Relaxed point defects in In3AlP4 (P-43m)

Each is one defect in a periodic cell, named by the atoms that it adds and removes. Nearby atoms may have rearranged, and its site needn't be the most stable one. Unless it was free, the lattice is the bulk crystal's, which may come from another functional.

One interstitial H atom (AlHIn3P4, net moment 0.9 μB), relaxed in r2SCAN with the lattice free:
9
Lattice="5.8937 -0.0271 -0.0237 -0.0278 5.7935 0.0273 5.8425 5.7939 5.8973" pbc="T T T"
P 7.117 1.405 1.224
P 4.248 4.513 1.251
In 5.636 2.909 2.662
In 8.542 5.739 2.826
P 10.117 7.198 4.279
P 6.789 10.018 4.579
H 5.961 9.129 5.407
Al 11.505 5.905 5.734
In 8.68 8.702 5.76
